Relaxed structures: HfZrCoAs

The outermost plane of As on both faces of a (100) film of HfZrCoAs was replaced by P, Sb or Bi. The film has 16 atoms in its cell. They relaxed, at the in-plane lattice that an earlier step gave it.

A (100) film of HfZrCoAs, about 10 Å thick (on the ordered crystal's own axes), relaxed in PBEsol:
16
Lattice="3.6495 0 0 0 7.4648 0 0 0 21.5842" pbc="T T F"
As 2.737 5.62 6.476
Hf 2.737 2.92 7.176
Zr 0.912 0.003 7.358
Co 0.912 4.546 7.645
Co 2.737 1.059 8.908
Zr 2.737 5.542 9.304
Hf 0.912 2.793 9.664
As 0.912 7.462 10.108
As 2.737 3.846 11.476
Hf 2.737 1.051 11.92
Zr 0.912 5.766 12.28
Co 0.912 2.784 12.676
Co 2.737 6.762 13.94
Zr 2.737 3.841 14.226
Hf 0.912 0.923 14.409
As 0.912 5.688 15.108

A (100) film of HfZrCoAs, about 10 Å thick (on the ordered crystal's own axes), with P for the outermost As, spin-polarized, relaxed in PBEsol:
16
Lattice="3.6495 0 0 0 7.4648 0 0 0 21.6333" pbc="T T F"
P 2.737 5.643 6.743
Hf 2.737 2.959 7.197
Zr 0.912 7.444 7.35
Co 0.912 4.602 7.622
Co 2.737 1.097 8.924
Zr 2.737 5.562 9.39
Hf 0.912 2.816 9.684
As 0.912 0.023 10.103
As 2.737 3.82 11.53
Hf 2.737 1.028 11.949
Zr 0.912 5.746 12.243
Co 0.912 2.747 12.709
Co 2.737 6.706 14.011
Zr 2.737 3.864 14.283
Hf 0.912 0.885 14.437
P 0.912 5.665 14.89

A (100) film of HfZrCoAs, about 10 Å thick (on the ordered crystal's own axes), with Sb for the outermost As, relaxed in PBEsol:
16
Lattice="3.6495 0 0 0 7.4648 0 0 0 21.6333" pbc="T T F"
Sb 2.737 5.595 6.114
Hf 2.737 2.857 7.193
Zr 0.912 0.072 7.41
Co 0.912 4.502 7.67
Co 2.737 1.032 8.961
Zr 2.737 5.534 9.265
Hf 0.912 2.773 9.696
As 0.912 7.424 10.163
As 2.737 3.884 11.47
Hf 2.737 1.071 11.938
Zr 0.912 5.775 12.368
Co 0.912 2.812 12.672
Co 2.737 6.806 13.963
Zr 2.737 3.772 14.224
Hf 0.912 0.986 14.44
Sb 0.912 5.713 15.519

A (100) film of HfZrCoAs, about 10 Å thick (on the ordered crystal's own axes), with Bi for the outermost As, relaxed in PBEsol:
16
Lattice="3.6495 0 0 0 7.4648 0 0 0 21.6333" pbc="T T F"
Bi 2.737 5.589 5.907
Hf 2.737 2.853 7.191
Zr 0.912 0.082 7.418
Co 0.912 4.495 7.688
Co 2.737 1.015 8.958
Zr 2.737 5.528 9.244
Hf 0.912 2.77 9.696
As 0.912 7.42 10.173
As 2.737 3.888 11.461
Hf 2.737 1.073 11.938
Zr 0.912 5.781 12.389
Co 0.912 2.828 12.676
Co 2.737 6.813 13.946
Zr 2.737 3.762 14.215
Hf 0.912 0.99 14.443
Bi 0.912 5.719 15.726
